Relaxed crystal structures

FeN (Pm-3m), relaxed in r2SCAN:
{"group": "Pm-3m", "cell": {"a": 3.807}, "sites": [["Fe", "3c", 0, 0.5, 0.5], ["N", "3d", 0.5, 0, 0]]}

Fe8Ru3Ir5 (Pm-3m), relaxed in r2SCAN:
{"group": "Pm-3m", "cell": {"a": 5.965}, "sites": [["Fe", "8g", 0.2512, 0.2512, 0.2512], ["Ir", "1a", 0, 0, 0], ["Ir", "1b", 0.5, 0.5, 0.5], ["Ir", "3d", 0.5, 0, 0], ["Ru", "3c", 0, 0.5, 0.5]]}

Fe3SnN (Pm-3m), relaxed in r2SCAN:
{"group": "Pm-3m", "cell": {"a": 3.914}, "sites": [["Sn", "1a", 0, 0, 0], ["Fe", "3c", 0, 0.5, 0.5], ["N", "1b", 0.5, 0.5, 0.5]]}

FeIr (P4/nmm), relaxed in r2SCAN:
{"group": "P4/nmm", "origin": 2, "cell": {"a": 2.821, "c": 6.616}, "sites": [["Fe", "2c", 0.25, 0.25, 0.1118], ["Ir", "2c", 0.25, 0.25, 0.646]]}
